Relaxed structures from a DFT study of a Ga dangling bond (backed by three N) near the interface of SiO2 on the polar faces of Al0.25Ga0.75N

They can include metastable forms and reference structures, such as a clean host or a free molecule. Learned potentials proposed many of the starting structures, and made any amorphous part.

A reaction's end (Al20Ga59H7N75O73Si33, charge +1), relaxed in r2SCAN:
267
Lattice="11.4786 0 0 -0.4415 11.4701 0 0.8757 -0.6175 24.9292" pbc="T T T"
N 2.289 8.833 0.445
N 8.487 7.171 0.493
N 4.614 11.058 0.581
N 9.397 4.151 0.683
N 6.234 4.889 0.746
N 3.287 5.711 0.721
N 0.153 6.441 0.706
N 5.414 7.927 0.684
N 1.027 3.389 0.847
N 10.748 9.56 0.841
N 7.776 10.318 0.837
N 1.873 0.412 0.86
N 10.366 1.127 0.927
N 7.218 1.899 0.864
N 4.127 2.692 0.952
Ga 10.286 7.708 1.23
Ga 4.086 9.295 1.211
Ga 6.785 0.079 1.343
Ga 3.737 0.844 1.306
Ga 11.147 4.694 1.338
Ga 8.024 5.4 1.253
Ga 1.913 7.026 1.267
Ga 7.212 8.51 1.304
Al 1.045 10.063 1.279
Ga 9.006 2.387 1.402
Ga 2.779 3.969 1.426
Al 5.013 6.169 1.375
Al 9.477 10.85 1.431
Al 0.586 1.652 1.454
Ga 5.904 3.164 1.497
N 8.03 5.446 3.243
N 10.27 7.719 3.212
N 4.101 9.224 3.219
N 1.096 9.982 3.199
N 6.769 0.086 3.297
N 3.72 0.852 3.283
N 0.621 1.642 3.319
N 8.969 2.403 3.348
N 11.165 4.688 3.286
N 5.001 6.215 3.278
N 1.968 7.011 3.257
N 7.155 8.482 3.255
N 9.439 10.793 3.306
N 5.905 3.203 3.412
N 2.803 3.995 3.363
Ga 1.944 0.327 3.871
Ga 10.318 1.122 3.923
Ga 4.117 2.651 3.94
Ga 1.026 3.434 3.942
Ga 9.387 4.207 3.92
Al 6.315 4.974 3.917
Al 3.257 5.747 3.906
Ga 0.16 6.48 3.87
Ga 8.51 7.219 3.887
Al 5.419 7.986 3.859
Al 2.377 8.758 3.877
Ga 10.776 9.5 3.856
Ga 7.656 10.271 3.908
Ga 4.568 11.019 3.909
Ga 7.205 1.871 3.962
N 1.934 0.34 5.822
N 6.324 4.972 5.818
N 3.229 5.756 5.816
N 8.519 7.243 5.846
N 5.412 8.024 5.776
N 2.4 8.736 5.812
N 10.769 9.511 5.809
N 10.314 1.112 5.862
N 7.189 1.838 5.903
N 4.112 2.648 5.886
N 0.991 3.444 5.877
N 9.439 4.213 5.872
N 0.183 6.45 5.852
N 7.618 10.307 5.87
N 4.595 11.007 5.882
Ga 2.777 3.956 6.447
Al 11.179 4.695 6.447
Al 1.922 6.981 6.421
Ga 10.299 7.74 6.447
Al 4.139 9.253 6.439
Ga 1.05 10.03 6.44
Ga 9.425 10.781 6.437
Al 6.763 0.086 6.473
Ga 3.697 0.839 6.467
Ga 0.61 1.623 6.461
Ga 8.979 2.399 6.451
Ga 5.897 3.186 6.482
Ga 8.08 5.46 6.513
Ga 5.011 6.245 6.493
Ga 7.173 8.505 6.487
N 11.183 4.665 8.338
N 1.925 6.959 8.339
N 6.76 0.106 8.374
N 3.669 0.882 8.435
N 0.643 1.58 8.412
N 8.978 2.387 8.378
N 5.866 3.226 8.445
N 2.809 3.914 8.392
N 10.272 7.766 8.402
N 4.179 9.228 8.36
N 1.059 10.092 8.414
N 9.433 10.768 8.381
N 8.041 5.439 8.476
N 5.064 6.242 8.502
N 7.132 8.478 8.46
Al 4.119 2.673 8.93
Ga 0.104 6.457 8.936
Ga 2.381 8.768 8.898
Al 1.945 0.368 9.02
Ga 10.306 1.102 8.967
Ga 7.21 1.906 9.014
Ga 1.028 3.39 9.029
Ga 9.422 4.163 9.025
Ga 3.279 5.677 9.013
Ga 7.654 10.279 8.991
Ga 4.564 11.037 9.007
Al 6.328 4.947 9.129
Ga 8.511 7.238 9.098
Al 5.423 8.006 9.14
Ga 10.767 9.532 9.051
N 4.091 2.719 10.779
N 2.361 8.697 10.845
N 10.3 1.116 10.879
N 9.457 4.103 10.948
N 0.147 6.485 10.872
N 7.684 10.287 10.915
N 1.971 0.383 10.98
N 7.263 1.912 10.968
N 0.996 3.308 10.986
N 3.204 5.717 11.018
N 8.535 7.242 11.046
N 4.533 11.017 11.007
N 6.33 4.93 11.11
Al 1.876 6.958 11.122
N 10.81 9.569 11.06
N 5.339 8.073 11.15
Ga 3.781 0.976 11.43
Ga 6.791 0.115 11.518
Ga 11.222 4.679 11.546
Ga 1.151 10.044 11.513
Ga 9.422 10.827 11.516
Al 0.543 1.54 11.557
Al 9.024 2.365 11.558
Ga 5.833 3.076 11.573
Ga 2.754 3.881 11.629
Ga 8.188 5.41 11.667
Ga 10.324 7.742 11.738
Ga 7.218 8.539 11.68
Al 3.943 9.336 11.66
Ga 4.978 6.211 11.76
O 5.133 2.023 13.044
O 2.733 9.717 13.125
O 11.718 0.989 13.191
H 2.793 3.767 13.156
O 6.933 -0.08 13.291
O 9.297 2.133 13.259
O 11.526 5.151 13.314
H 10.542 7.847 13.253
O 8.816 5.292 13.368
O 7.519 8.901 13.457
O 4.925 6.003 13.625
O 9.09 11.029 13.717
Si 10.288 1.075 13.951
Si 7.507 10.401 14.03
Si 10.178 5.249 14.21
H 2.048 5.421 14.522
Si 5.288 2.277 14.639
O 3.223 7.679 14.697
Si 3.015 9.297 14.703
O 6.45 3.419 14.808
Si 4.162 6.403 14.954
O 4.436 9.985 14.963
O 3.812 2.784 15.142
O 2.789 5.234 15.136
O 10.243 3.99 15.224
O 10.18 6.54 15.223
O 10.6 1.421 15.505
O 5.608 1.003 15.563
O 6.955 10.482 15.563
O 1.184 3.117 15.749
O 1.888 9.578 15.824
Si 2.686 3.638 15.856
O 7.803 5.584 15.902
Si 5.41 10.906 15.876
Si 11.057 2.891 16.041
Si 7.19 4.065 16.104
Si 9.002 6.663 16.312
O 4.96 6.439 16.359
O 8.665 8.253 16.532
O 10.919 9.68 16.66
O 8.206 2.996 16.759
O 6 4.237 17.203
Si 0.967 9.417 17.175
O 3.096 3.969 17.33
Si 9.476 9.398 17.373
O 4.937 10.57 17.372
O 10.659 3.032 17.609
Si 5.624 5.715 17.726
O 8.596 10.734 17.661
O 9.511 6.166 17.767
O 1.077 7.947 17.904
Si 9.103 2.95 18.124
O 1.442 10.55 18.249
O 6.957 6.29 18.484
Si 3.159 4.656 18.785
O 4.452 5.636 18.82
Si 5.385 -0.449 18.927
O 8.915 1.577 18.921
Si 8.465 5.781 18.946
O 9.889 8.906 18.864
Si 8.476 0.032 19.002
O 1.847 5.569 18.957
O 4.468 0.885 19.099
O 8.603 4.165 19.087
O 6.9 -0.026 19.21
Si 1.382 7.09 19.28
Si 1.685 -0.371 19.781
O 3.358 3.41 19.759
O 4.463 9.73 19.799
O 2.091 1.18 19.983
O 2.614 7.829 20.008
Si 3.579 1.842 20.081
Si 9.962 9.832 20.209
O 11.188 10.873 20.189
O 8.918 6.504 20.306
O 11.585 6.881 20.27
O 8.653 10.756 20.3
Si 3.282 9.114 20.732
O 2.155 10.272 20.823
Si 10.207 7.12 21.082
O 10.079 8.712 21.344
O 4.36 1.913 21.484
O 5.773 -0.259 22.079
O 3.65 8.653 22.246
Si 5.25 1.163 22.591
O 10.117 6.448 22.58
O 5.345 4.171 23.235
O 1.552 7.309 23.234
O 6.151 8.631 23.151
O 11.485 4.265 23.281
O 2.752 4.701 23.334
O 6.455 1.931 23.363
O 10.191 1.91 23.378
O 8.782 4.106 23.379
O 7.398 6.247 23.394
O 1.541 0.874 23.487
O 4.681 6.6 23.536
Ga 6.013 10.369 23.518
O 8.199 -0.57 23.558
O 8.737 8.32 23.562
Si 2.696 8.376 23.553
O 10.334 10.345 23.611
O 4.119 0.671 23.723
Ga 7.02 3.715 23.727
Ga 1.188 5.568 23.681
Si 8.955 6.734 23.683
O 2.009 9.863 23.664
Si 10.208 3.455 23.794
Si 4.202 5.068 23.847
Si 6.149 7.231 23.835
Ga 11.276 0.588 23.875
Si 2.714 -0.054 24.028
Si 8.861 9.85 23.993
H 11.568 9.034 24.749
H 8.056 1.255 24.767
H 1.932 2.762 24.751
H 5.091 2.12 24.868

A reaction's end (Al20Ga59H7N75O73Si33, charge +1), relaxed in r2SCAN:
267
Lattice="11.4786 0 0 -0.4415 11.4701 0 0.8757 -0.6175 24.9292" pbc="T T T"
N 8.49 7.167 0.489
N 2.294 8.828 0.452
N 4.62 11.052 0.589
N 9.399 4.147 0.691
N 3.289 5.708 0.73
N 0.155 6.437 0.712
N 5.417 7.921 0.69
N 6.236 4.885 0.754
N 10.75 9.554 0.847
N 7.781 10.313 0.842
N 1.874 0.406 0.874
N 10.37 1.124 0.934
N 7.22 1.894 0.872
N 1.03 3.386 0.857
N 4.127 2.689 0.962
Ga 10.286 7.704 1.229
Ga 4.09 9.29 1.213
Ga 6.789 0.073 1.346
Ga 3.741 0.839 1.305
Ga 11.149 4.691 1.341
Ga 8.026 5.398 1.251
Ga 1.916 7.024 1.269
Ga 7.215 8.505 1.302
Al 1.047 10.056 1.281
Ga 9.008 2.382 1.404
Ga 2.781 3.967 1.434
Al 5.014 6.165 1.38
Al 9.481 10.846 1.434
Al 0.589 1.648 1.46
Ga 5.905 3.161 1.503
N 8.03 5.446 3.246
N 10.27 7.717 3.215
N 4.102 9.222 3.224
N 1.097 9.979 3.204
N 6.772 0.083 3.303
N 3.723 0.851 3.29
N 0.623 1.641 3.329
N 11.166 4.685 3.293
N 5.001 6.214 3.286
N 1.968 7.009 3.265
N 7.156 8.48 3.258
N 9.44 10.79 3.312
N 8.969 2.4 3.353
N 5.904 3.201 3.421
N 2.803 3.993 3.373
Ga 1.947 0.323 3.871
Ga 10.318 1.118 3.924
Ga 4.117 2.649 3.946
Ga 1.026 3.432 3.948
Ga 9.385 4.206 3.919
Al 6.316 4.973 3.917
Al 3.258 5.746 3.91
Ga 0.158 6.48 3.869
Ga 8.51 7.219 3.889
Al 5.421 7.986 3.861
Al 2.379 8.758 3.879
Ga 10.778 9.497 3.858
Ga 7.657 10.268 3.91
Ga 4.571 11.016 3.912
Ga 7.206 1.867 3.963
N 1.936 0.337 5.826
N 6.323 4.973 5.821
N 3.228 5.755 5.826
N 5.412 8.027 5.781
N 2.401 8.739 5.815
N 10.772 9.512 5.813
N 10.313 1.109 5.865
N 7.187 1.837 5.907
N 4.11 2.649 5.9
N 0.99 3.443 5.891
N 9.435 4.213 5.874
N 0.18 6.453 5.854
N 8.519 7.246 5.851
N 7.619 10.308 5.876
N 4.596 11.006 5.889
Ga 8.977 2.396 6.448
Al 11.173 4.701 6.441
Al 1.918 6.988 6.413
Al 4.138 9.254 6.448
Ga 1.051 10.029 6.449
Ga 9.427 10.777 6.442
Al 6.763 0.085 6.479
Ga 3.697 0.834 6.47
Ga 0.609 1.613 6.458
Ga 5.9 3.187 6.481
Ga 2.777 3.957 6.452
Ga 8.078 5.465 6.512
Ga 5.014 6.25 6.49
Ga 10.298 7.745 6.454
Ga 7.173 8.507 6.492
N 11.17 4.674 8.335
N 1.919 6.971 8.327
N 6.76 0.107 8.384
N 3.672 0.883 8.44
N 0.642 1.568 8.414
N 8.975 2.383 8.375
N 5.866 3.229 8.45
N 2.804 3.921 8.423
N 10.273 7.774 8.411
N 4.176 9.23 8.372
N 1.063 10.095 8.425
N 9.436 10.763 8.386
N 8.031 5.448 8.474
N 5.063 6.25 8.503
N 7.13 8.482 8.467
Al 4.129 2.663 8.914
Ga 0.107 6.468 8.938
Ga 2.377 8.771 8.918
Al 1.954 0.365 9.042
Ga 10.298 1.094 8.969
Ga 7.209 1.907 9.019
Ga 0.99 3.381 8.982
Ga 9.403 4.164 9.01
Ga 3.274 5.72 8.981
Ga 7.658 10.281 9
Ga 4.564 11.039 9.022
Al 6.322 4.953 9.133
Ga 8.511 7.246 9.104
Ga 10.775 9.539 9.077
Al 5.424 8.012 9.153
N 4.095 2.717 10.786
N 10.297 1.115 10.878
N 9.432 4.098 10.925
N 0.144 6.485 10.869
N 2.361 8.688 10.86
N 7.692 10.291 10.922
N 1.992 0.39 11
N 7.254 1.917 10.976
N 0.975 3.302 10.974
N 3.199 5.734 11.027
N 4.537 11.021 11.022
N 6.32 4.934 11.108
N 8.532 7.251 11.051
N 10.827 9.581 11.086
Al 1.857 6.968 11.188
N 5.338 8.074 11.163
Ga 2.732 3.914 11.292
Ga 6.8 0.112 11.523
Ga 3.801 0.975 11.512
Ga 11.173 4.685 11.519
Ga 9.428 10.829 11.55
Al 0.539 1.515 11.555
Al 9.022 2.365 11.562
Ga 5.848 3.088 11.596
Ga 1.177 10.05 11.592
Ga 8.177 5.415 11.664
Ga 7.218 8.549 11.697
Al 3.941 9.336 11.67
Ga 4.997 6.221 11.82
Ga 10.321 7.75 11.75
O 5.045 2.014 13.03
O 2.666 9.771 13.107
O 11.725 0.969 13.185
H 2.132 4.039 13.229
O 6.951 -0.021 13.297
O 9.322 2.142 13.254
H 2.807 3.681 13.3
O 11.483 5.082 13.268
H 10.552 7.834 13.263
O 8.795 5.281 13.353
O 7.502 8.94 13.466
O 4.917 5.928 13.631
O 9.09 11.045 13.739
Si 10.304 1.088 13.969
Si 7.493 10.437 14.053
Si 10.164 5.228 14.196
Si 5.218 2.302 14.644
O 3.308 7.709 14.562
O 6.423 3.41 14.745
Si 3.014 9.29 14.678
O 4.402 10.063 14.894
Si 4.12 6.356 14.974
O 3.736 2.812 15.083
O 10.197 3.985 15.219
O 10.174 6.536 15.184
O 2.94 5.268 15.299
O 10.644 1.448 15.505
O 5.566 1.041 15.57
O 6.911 10.517 15.572
O 1.179 3.224 15.722
O 1.911 9.53 15.827
Si 2.698 3.769 15.883
O 7.8 5.589 15.854
Si 5.358 10.938 15.866
Si 11.084 2.937 16.037
Si 7.158 4.083 16.046
O 5.041 6.594 16.322
Si 8.997 6.661 16.277
O 8.678 8.258 16.494
O 10.948 9.66 16.645
O 8.156 3.01 16.728
O 5.941 4.288 17.102
Si 0.988 9.389 17.176
Si 9.498 9.387 17.344
O 4.854 10.582 17.347
O 3.038 3.751 17.43
O 10.632 3.054 17.594
O 8.632 10.736 17.617
Si 5.604 5.775 17.651
O 9.493 6.164 17.737
O 1.087 7.927 17.914
Si 9.069 2.96 18.083
O 1.463 10.533 18.242
O 6.941 6.291 18.457
O 4.417 5.637 18.727
Si 3.16 4.61 18.78
O 9.893 8.898 18.842
Si 5.369 -0.455 18.91
O 8.875 1.578 18.87
Si 8.443 5.781 18.915
Si 8.48 0.022 18.95
O 1.849 5.537 18.959
O 6.906 -0.092 19.142
O 4.503 0.906 19.129
O 8.572 4.165 19.06
Si 1.391 7.058 19.279
Si 1.696 -0.371 19.767
O 4.447 9.729 19.79
O 3.409 3.444 19.853
O 2.109 1.181 19.966
O 2.611 7.807 20.024
Si 3.592 1.857 20.099
Si 9.966 9.831 20.18
O 11.195 10.871 20.167
O 8.91 6.499 20.278
O 11.584 6.865 20.266
O 8.662 10.765 20.259
Si 3.272 9.107 20.727
O 2.147 10.266 20.824
Si 10.197 7.115 21.055
O 10.068 8.71 21.32
O 4.336 1.884 21.526
O 5.794 -0.264 22.08
O 3.648 8.66 22.249
Si 5.254 1.146 22.606
O 10.104 6.444 22.559
O 5.347 4.167 23.245
O 1.555 7.303 23.242
O 6.152 8.625 23.16
O 11.482 4.266 23.29
O 6.452 1.922 23.384
O 10.197 1.904 23.388
O 8.781 4.097 23.389
O 2.751 4.689 23.351
O 7.399 6.242 23.398
O 1.554 0.874 23.503
O 4.679 6.595 23.542
Ga 6.022 10.362 23.52
O 8.207 -0.571 23.568
O 8.741 8.319 23.564
Si 2.698 8.372 23.553
O 10.344 10.34 23.621
O 4.141 0.63 23.749
Ga 7.02 3.706 23.731
Ga 1.19 5.564 23.682
Si 8.957 6.731 23.673
O 1.999 9.853 23.682
Si 10.209 3.45 23.8
Si 6.149 7.223 23.838
Ga 11.286 0.584 23.878
Si 4.202 5.062 23.853
Si 2.719 -0.065 24.04
Si 8.869 9.847 23.996
H 8.055 1.251 24.775
H 1.937 2.759 24.76
H 11.571 9.031 24.755
H 5.095 2.12 24.877

A reaction's end (Al20Ga59H7N75O73Si33, charge +1), relaxed in r2SCAN:
267
Lattice="11.4786 0 0 -0.4415 11.4701 0 0.8757 -0.6175 24.9292" pbc="T T T"
N 2.285 8.818 0.439
N 8.483 7.162 0.483
N 4.61 11.041 0.577
N 9.39 4.138 0.676
N 6.23 4.875 0.741
N 3.283 5.697 0.712
N 0.147 6.427 0.696
N 5.411 7.912 0.676
N 1.021 3.375 0.843
N 10.742 9.544 0.835
N 7.77 10.302 0.829
N 1.864 0.394 0.862
N 10.361 1.116 0.924
N 7.211 1.884 0.862
N 4.119 2.678 0.952
Ga 8.019 5.39 1.244
Ga 10.28 7.693 1.222
Ga 4.082 9.278 1.203
Ga 6.779 0.063 1.338
Ga 3.731 0.828 1.298
Ga 11.141 4.68 1.329
Ga 1.908 7.011 1.256
Ga 7.206 8.495 1.297
Al 1.038 10.045 1.273
Ga 8.999 2.374 1.395
Ga 2.772 3.956 1.42
Al 5.007 6.155 1.367
Al 9.471 10.835 1.421
Al 0.58 1.637 1.452
Ga 5.898 3.151 1.493
N 8.019 5.432 3.236
N 1.957 6.992 3.248
N 10.259 7.702 3.204
N 7.144 8.465 3.248
N 4.091 9.206 3.213
N 1.086 9.964 3.194
N 6.759 0.069 3.293
N 3.711 0.835 3.279
N 0.611 1.626 3.318
N 8.958 2.388 3.342
N 11.155 4.672 3.278
N 4.991 6.2 3.272
N 9.428 10.776 3.297
N 5.894 3.188 3.409
N 2.793 3.979 3.357
Ga 10.764 9.482 3.847
Ga 1.934 0.309 3.864
Ga 10.306 1.104 3.913
Ga 4.106 2.634 3.934
Ga 1.015 3.419 3.935
Ga 9.375 4.193 3.912
Al 6.304 4.959 3.911
Al 3.247 5.73 3.898
Ga 0.148 6.464 3.862
Ga 8.499 7.204 3.881
Al 5.409 7.969 3.853
Al 2.367 8.739 3.868
Ga 7.646 10.254 3.901
Ga 4.558 11 3.902
Ga 7.194 1.855 3.954
N 1.919 0.319 5.818
N 6.308 4.956 5.813
N 3.216 5.736 5.809
N 0.167 6.432 5.845
N 8.504 7.227 5.84
N 5.398 8.006 5.771
N 2.387 8.714 5.801
N 10.752 9.491 5.8
N 10.296 1.092 5.852
N 7.173 1.821 5.896
N 4.096 2.629 5.885
N 0.977 3.428 5.872
N 9.423 4.198 5.864
N 7.604 10.288 5.864
N 4.58 10.986 5.88
Ga 0.591 1.605 6.444
Ga 8.963 2.382 6.439
Ga 2.763 3.939 6.443
Al 11.162 4.679 6.44
Al 1.907 6.96 6.41
Ga 10.282 7.722 6.444
Al 4.123 9.23 6.433
Ga 1.034 10.003 6.426
Ga 9.41 10.76 6.431
Al 6.75 0.068 6.463
Ga 3.682 0.819 6.46
Ga 5.882 3.17 6.474
Ga 8.064 5.446 6.506
Ga 4.994 6.228 6.49
Ga 7.158 8.487 6.484
N 11.161 4.647 8.331
N 1.909 6.933 8.324
N 6.746 0.087 8.365
N 3.649 0.857 8.439
N 0.617 1.559 8.394
N 8.958 2.371 8.364
N 5.847 3.21 8.441
N 2.791 3.895 8.393
N 10.252 7.746 8.399
N 4.158 9.199 8.355
N 1.039 10.056 8.397
N 9.414 10.747 8.377
N 8.018 5.428 8.467
N 5.041 6.225 8.498
N 7.111 8.462 8.46
Al 4.104 2.655 8.917
Ga 0.092 6.441 8.931
Ga 2.358 8.734 8.899
Al 1.907 0.332 8.984
Ga 10.28 1.083 8.954
Ga 7.194 1.89 9.003
Ga 1.002 3.369 9.009
Ga 9.394 4.149 9.013
Ga 3.258 5.664 9.016
Ga 7.636 10.261 8.992
Ga 4.556 11.002 8.984
Al 6.307 4.936 9.125
Ga 8.491 7.224 9.102
Al 5.404 7.983 9.146
Ga 10.749 9.51 9.05
N 4.075 2.68 10.782
N 2.337 8.655 10.843
N 1.919 0.338 10.935
N 10.271 1.101 10.866
N 9.415 4.09 10.933
N 0.126 6.463 10.861
N 7.661 10.278 10.92
N 7.244 1.899 10.953
N 0.971 3.281 10.97
N 3.186 5.685 11.035
N 4.518 10.984 10.996
N 6.305 4.922 11.096
N 8.507 7.236 11.053
N 10.791 9.552 11.06
Al 1.849 6.921 11.169
N 5.319 8.053 11.156
Ga 3.714 0.908 11.288
Ga 6.771 0.109 11.513
Al 0.515 1.512 11.531
Ga 11.177 4.653 11.521
Ga 1.136 10.005 11.538
Ga 9.405 10.814 11.511
Al 9.003 2.354 11.553
Ga 5.831 3.075 11.555
Ga 2.727 3.854 11.571
Ga 8.156 5.4 11.673
Ga 10.304 7.72 11.736
Ga 7.193 8.535 11.701
Al 3.916 9.302 11.656
Ga 4.967 6.194 11.811
O 5.19 2.148 13.089
H 2.712 3.695 13.127
O 2.678 9.727 13.094
O 11.72 0.954 13.165
H 10.528 7.838 13.248
O 6.939 0.02 13.296
O 9.323 2.152 13.25
O 11.424 5.103 13.266
O 8.735 5.303 13.388
O 7.456 8.969 13.471
O 4.953 5.969 13.649
O 9.075 11.06 13.763
Si 10.308 1.094 13.956
H 3.394 3.107 14.034
Si 7.477 10.468 14.048
Si 10.123 5.259 14.199
Si 5.408 2.368 14.653
O 3.454 7.812 14.667
Si 3.031 9.361 14.684
O 6.514 3.518 14.845
O 4.335 10.27 14.906
O 3.746 2.924 14.982
Si 4.2 6.418 15.002
O 10.177 6.571 15.19
O 10.181 4.029 15.253
O 2.955 5.37 15.309
O 10.681 1.489 15.485
O 6.896 10.572 15.573
O 5.598 1.16 15.669
O 1.19 3.304 15.752
O 1.893 9.56 15.811
Si 2.66 3.917 15.915
Si 5.363 11.022 15.895
Si 11.08 2.974 16.039
O 7.849 5.63 15.953
Si 7.244 4.127 16.166
Si 9.047 6.712 16.324
O 5.113 6.571 16.366
O 8.695 8.301 16.529
O 10.949 9.714 16.667
O 8.217 3.012 16.806
O 6.027 4.296 17.226
Si 0.994 9.425 17.173
O 3.165 3.793 17.401
Si 9.508 9.435 17.377
O 4.894 10.629 17.375
O 10.688 3.058 17.615
Si 5.671 5.798 17.721
O 8.634 10.777 17.661
O 9.561 6.226 17.783
O 1.09 7.959 17.908
Si 9.141 2.975 18.153
O 1.484 10.563 18.239
O 7.001 6.33 18.521
Si 3.213 4.644 18.786
O 4.469 5.668 18.784
Si 5.399 -0.42 18.942
O 1.89 5.564 18.892
O 9.911 8.928 18.866
Si 8.508 0.053 19.012
O 8.944 1.603 18.956
Si 8.513 5.824 18.958
O 4.519 0.933 19.142
O 8.661 4.208 19.101
O 6.93 -0.032 19.192
Si 1.419 7.079 19.26
Si 1.713 -0.349 19.765
O 3.407 3.46 19.841
O 4.475 9.751 19.8
O 2.122 1.202 19.97
O 2.645 7.824 19.996
Si 3.602 1.876 20.111
Si 10 9.85 20.209
O 11.21 10.91 20.163
O 8.962 6.54 20.323
O 11.634 6.856 20.27
O 8.68 10.763 20.308
Si 3.292 9.12 20.723
O 2.162 10.276 20.814
Si 10.265 7.132 21.088
O 10.164 8.729 21.341
O 4.342 1.911 21.535
O 5.785 -0.26 22.075
O 3.651 8.66 22.243
Si 5.251 1.149 22.61
O 10.152 6.456 22.588
O 6.154 8.618 23.144
O 5.35 4.166 23.226
O 1.56 7.291 23.22
O 11.487 4.245 23.276
O 2.752 4.685 23.328
O 6.451 1.918 23.386
O 10.186 1.896 23.373
O 8.781 4.096 23.368
O 7.407 6.24 23.384
O 1.546 0.864 23.486
O 4.681 6.589 23.526
O 8.743 8.316 23.538
Si 2.695 8.364 23.544
Ga 6.012 10.354 23.513
O 8.197 -0.578 23.555
O 10.334 10.339 23.614
O 4.129 0.628 23.739
Ga 7.021 3.706 23.724
Ga 1.186 5.553 23.67
Si 8.964 6.731 23.67
O 1.993 9.845 23.664
Si 10.205 3.442 23.786
Si 4.202 5.056 23.837
Si 6.151 7.217 23.825
Ga 11.278 0.581 23.872
Si 2.709 -0.074 24.029
Si 8.859 9.842 23.986
H 1.926 2.745 24.747
H 11.564 9.02 24.743
H 8.046 1.241 24.765
H 5.09 2.109 24.869
